Relaxed crystal structures

CaBiO2Cl (P21/m), relaxed in r2SCAN:
{"group": "P2_1/m", "cell": {"a": 6.426, "b": 4.108, "c": 7.759, "beta": 104.88}, "sites": [["Ca", "2e", 0.1725, 0.25, 0.4217], ["Bi", "2e", 0.1771, 0.25, 0.9073], ["O", "2e", 0.9727, 0.25, 0.0982], ["O", "2e", 0.9904, 0.25, 0.645], ["Cl", "2e", 0.5592, 0.25, 0.3185]]}
